Relaxed surfaces of NaTaO3 (Pnma)

Miller indices refer to the conventional cell with roughly a = 5.5 Å, b = 7.8 Å, c = 5.5 Å. A slab's termination, or an adsorbate's site, needn't be the most stable one. Unless it was free, the lattice is the bulk crystal's, which may come from another functional.

A (010) slab (8 Na, 24 O and 8 Ta atoms), relaxed in r2SCAN:
40
Lattice="5.4554 0 0 0 5.5217 0 0 0 30.4419" pbc="T T F"
O 0.472 0.016 7.315
Na 2.729 5.47 7.453
O 3.929 1.33 8.909
O 4.012 4.11 8.91
Ta 0.008 0.01 9.031
O 1.306 1.446 9.584
Ta 2.783 2.758 9.572
O 1.388 4.146 9.557
Na 2.634 0.062 11.254
O 3.222 2.724 11.339
Na 0.112 2.864 11.272
O 5.023 5.468 11.274
O 1.229 1.528 12.932
O 1.505 4.274 12.931
Ta 5.424 5.518 13.092
Ta 2.699 2.76 13.43
O 3.947 1.248 13.578
O 4.225 4.011 13.584
O 0.438 0.071 15.193
Na 5.385 2.641 15.222
O 2.29 2.832 15.249
Na 2.798 5.402 15.22
O 3.958 1.25 16.858
O 4.236 4.009 16.864
Ta 0.029 5.52 17.012
Ta 2.759 2.757 17.35
O 1.223 1.513 17.511
O 1.498 4.289 17.51
O 4.961 5.485 19.103
Na 2.616 0.103 19.17
O 3.16 2.707 19.168
Na 0.093 2.823 19.188
O 1.34 1.385 20.885
O 1.422 4.206 20.858
Ta 5.4 5.519 20.87
Ta 2.72 2.771 21.411
O 4.171 1.349 21.532
O 4.254 4.09 21.533
Na 5.454 2.71 22.989
O 2.255 2.777 23.127

A (010) slab (8 Na, 24 O and 8 Ta atoms), relaxed in r2SCAN with the first 20 atoms held:
40
Lattice="5.4554 0 0 0 5.5217 0 0 0 28.7741" pbc="T T F"
Na 2.703 0.142 11.335
O 3.105 2.684 11.335
Na 0.025 2.903 11.335
O 5.078 5.445 11.335
O 1.156 1.586 13.003
O 1.572 4.346 13.003
Ta 0 0 13.278
Ta 2.728 2.761 13.278
O 3.884 1.175 13.553
O 4.3 3.936 13.553
O 0.377 0.077 15.221
Na 5.43 2.619 15.221
O 2.351 2.838 15.221
Na 2.753 5.38 15.221
O 3.884 1.175 16.889
O 4.3 3.936 16.889
Ta 0 0 17.164
Ta 2.728 2.761 17.164
O 1.156 1.586 17.439
O 1.572 4.346 17.439
O 0.339 0.108 7.423
Na 0.066 2.578 7.43
O 2.388 2.869 7.423
Na 2.662 5.339 7.43
O 3.847 1.13 9.117
O 4.336 3.891 9.117
Ta 2.705 2.745 9.228
Ta 0.023 5.506 9.228
O 1.138 1.596 9.654
O 1.59 4.357 9.654
Na 2.645 0.098 19.103
Na 0.082 2.859 19.103
O 3.119 2.706 19.236
O 5.065 5.467 19.236
Ta 2.796 2.74 21.048
Ta 5.387 5.501 21.048
O 1.358 1.361 21.077
O 1.37 4.121 21.077
O 4.082 1.347 21.555
O 4.101 4.108 21.555

A (120) slab (16 Na, 48 O and 16 Ta atoms), relaxed in r2SCAN with the first 26 atoms held:
80
Lattice="5.4554 0 0 0 13.5035 0 0 0 27.3971" pbc="T T F"
Na 0.025 10.287 11.397
O 3.884 1.163 11.767
O 1.156 8.25 12.003
O 3.884 7.598 12.216
O 1.156 1.182 12.453
Na 2.753 5.561 12.822
Ta 2.728 2.302 12.904
O 0.377 5.74 12.948
Ta 2.728 9.053 12.904
O 5.078 12.366 12.86
Na 2.703 12.545 12.986
O 4.3 3.421 13.356
O 1.572 10.508 13.592
O 4.3 9.856 13.805
O 1.572 3.44 14.041
O 3.105 1.121 14.449
Na 5.43 7.819 14.411
Ta 0 4.559 14.493
O 2.351 7.998 14.537
Ta 0 11.311 14.493
Na 0.025 1.3 14.575
O 3.884 5.679 14.944
O 1.156 12.766 15.181
O 3.884 12.114 15.394
O 1.156 5.698 15.63
Na 2.753 10.077 16
O 5.429 1.559 6.946
O 0.306 8.251 6.932
Na 0.036 6.048 7.579
Na 0.095 12.884 7.642
O 3.287 5.774 8.235
O 3.904 10.333 8.337
O 2.253 12.642 8.33
Ta 5.392 2.515 8.434
Ta 5.349 9.146 8.403
O 1.076 4.011 8.567
O 3.645 3.007 8.898
O 1.33 10.053 9.186
Ta 2.749 4.719 9.57
Ta 2.749 11.463 9.593
O 4.976 7.838 9.685
Na 2.694 1.056 9.774
O 0.402 1.317 9.796
Na 2.661 8.046 9.962
O 4.365 12.44 10.133
O 1.554 6.02 10.427
O 4.293 5.29 10.709
O 1.574 12.424 10.905
O 3.117 10.08 11.269
Ta 0.005 0.013 11.374
O 2.353 3.422 11.356
Ta 5.434 6.742 11.356
Na 0.044 3.366 11.454
Na 2.771 3.495 15.943
Ta 2.706 0.119 16.041
O 5.08 3.439 16.041
Ta 2.733 6.847 16.024
O 0.389 10.284 16.128
O 4.302 7.94 16.492
O 1.565 1.571 16.688
O 4.282 0.841 16.97
O 1.637 7.924 17.264
Na 5.389 12.318 17.435
O 3.13 5.543 17.601
Na 5.422 5.805 17.623
O 2.248 12.527 17.712
Ta 0.021 2.141 17.827
Ta 0.021 8.901 17.804
O 4.058 10.312 18.211
O 0.917 3.854 18.499
O 3.803 2.85 18.83
Ta 2.664 4.346 18.963
Ta 2.621 11.218 18.994
O 4.981 7.722 19.068
O 1.176 10.031 19.06
O 0.56 1.087 19.162
Na 2.764 0.813 19.819
Na 2.823 7.48 19.755
O 2.701 5.302 20.452
O 3.034 12.113 20.465

A (001) slab (8 Na, 24 O and 8 Ta atoms), relaxed in r2SCAN with the first 16 atoms held:
40
Lattice="5.5217 0 0 0 7.771 0 0 0 25.3947" pbc="T T F"
O 5.445 1.943 10.957
Ta 0 0 11.334
Ta 0 3.885 11.334
Na 2.619 5.828 11.308
Na 2.903 1.943 11.359
O 0.077 5.828 11.711
O 1.586 0.275 12.489
O 1.586 3.611 12.489
O 4.346 0.275 12.905
O 4.346 3.611 12.905
O 2.838 5.828 13.684
Na 0.142 1.943 14.036
Ta 2.761 0 14.061
Ta 2.761 3.885 14.061
Na 5.38 5.828 14.086
O 2.684 1.943 14.438
O 4.285 0.084 7.627
O 4.285 3.802 7.627
Na 0.009 5.828 8.174
O 2.47 5.828 8.254
Na 0.012 1.943 8.464
O 2.411 1.943 8.632
Ta 2.852 3.919 8.695
Ta 2.852 7.738 8.695
O 0.96 4.101 9.684
O 0.96 7.555 9.684
O 3.735 4.081 10.318
O 3.735 7.575 10.318
O 0.975 4.081 15.076
O 0.975 7.575 15.076
O 3.721 4.101 15.711
O 3.721 7.555 15.711
Ta 0.091 3.919 16.699
Ta 0.091 7.738 16.699
O 5.171 1.943 16.763
Na 2.773 1.943 16.931
O 5.231 5.828 17.141
Na 2.77 5.828 17.221
O 1.524 0.084 17.767
O 1.524 3.802 17.767

A (101) slab (24 Na, 72 O and 24 Ta atoms), relaxed in r2SCAN:
120
Lattice="7.7621 0 0 0 15.5419 0 0 0 26.7778" pbc="T T F"
Na 5.926 2.089 7.382
Na 5.939 5.689 7.361
O 4.307 0.437 7.546
O 4.261 3.638 7.468
O 7.595 4.145 7.463
Na 2.361 1.922 7.635
Na 1.696 5.852 7.592
O 7.541 7.341 7.553
O 0.069 1.809 8.888
O 4.132 5.967 8.933
O 2.046 0.003 9.149
O 2.051 11.705 9.101
Ta 0.074 3.9 9.247
O 2.052 3.945 9.165
O 2.058 7.667 9.158
O 0.094 9.773 9.156
O 4.083 13.547 9.223
Ta 4.025 3.879 9.251
Ta 0.046 7.808 9.267
Ta 4.056 15.523 9.264
O 3.943 9.69 9.38
O 0.086 13.623 9.464
Ta 0.179 0.024 9.644
Ta 3.933 7.759 9.649
Ta 0.166 11.63 9.626
O 5.934 11.623 9.616
Ta 3.945 11.666 9.618
O 3.919 1.993 9.735
O 0.094 5.783 9.742
O 5.989 0.037 9.794
O 5.933 3.837 9.776
O 5.882 7.831 9.824
Na 1.846 5.847 11.248
Na 5.824 1.943 11.327
Na 6.081 5.82 11.305
O 0.489 0.337 11.441
Na 2.312 1.916 11.402
O 0.408 3.464 11.406
O 3.708 4.305 11.422
O 3.61 7.461 11.449
O 0.415 11.457 11.416
O 3.681 11.803 11.411
Na 5.756 13.645 11.357
O 0.384 8.018 11.469
Na 6.161 9.663 11.49
Na 2.155 13.623 11.503
O 3.731 15.331 11.472
Na 2.035 9.711 11.697
O 4.224 9.681 13.002
O 4.2 2 13.122
O 5.97 4.136 13.115
O 5.933 7.5 13.079
O 5.954 11.896 13.081
O 0.427 13.625 13.099
O 5.99 15.319 13.069
Ta 0.183 3.822 13.21
Ta 4 3.954 13.217
O 0.413 5.78 13.167
Ta 0.14 0 13.389
Ta 4.022 0 13.389
Ta 0.14 7.771 13.389
Ta 4.022 7.771 13.389
O 7.63 9.762 13.61
Ta 4.043 11.588 13.561
Ta 0.098 11.72 13.568
O 2.054 0.223 13.709
O 7.617 1.917 13.679
O 2.089 3.646 13.697
O 2.11 8.042 13.699
O 2.073 11.406 13.663
O 3.843 13.542 13.656
O 3.819 5.861 13.776
Na 6.008 5.831 15.08
O 4.312 0.211 15.306
Na 5.888 1.919 15.275
Na 1.882 5.878 15.288
O 7.659 7.524 15.309
O 4.433 8.081 15.328
O 7.554 15.205 15.337
Na 2.288 1.897 15.421
O 4.362 3.739 15.367
O 7.628 4.085 15.361
O 4.335 11.236 15.356
O 7.635 12.078 15.372
Na 5.731 13.626 15.376
Na 1.962 9.722 15.473
Na 6.197 9.695 15.53
Na 2.219 13.599 15.451
O 2.161 7.711 16.954
O 0.187 9.759 17.035
O 2.11 11.705 17.002
O 4.124 13.549 17.043
O 2.055 15.505 16.984
Ta 4.111 7.783 17.129
Ta 0.102 15.518 17.134
Ta 0.115 3.912 17.152
O 2.11 3.919 17.161
Ta 4.098 3.876 17.16
O 0.195 1.919 17.314
O 4.1 5.852 17.398
Ta 3.987 0.019 17.514
Ta 0.235 7.734 17.511
Ta 0.207 11.642 17.531
Ta 4.018 11.663 17.527
O 3.96 1.995 17.555
O 0.187 5.769 17.622
O 5.985 7.875 17.62
O 5.991 11.597 17.612
O 5.997 15.539 17.629
O 5.992 3.837 17.677
O 3.911 9.575 17.844
O 0.212 13.733 17.89
Na 5.682 13.62 19.143
O 0.502 8.201 19.225
Na 6.347 9.69 19.186
O 3.736 15.105 19.232
O 0.448 11.397 19.315
O 3.782 11.904 19.31
Na 2.104 9.853 19.417
Na 2.117 13.453 19.396
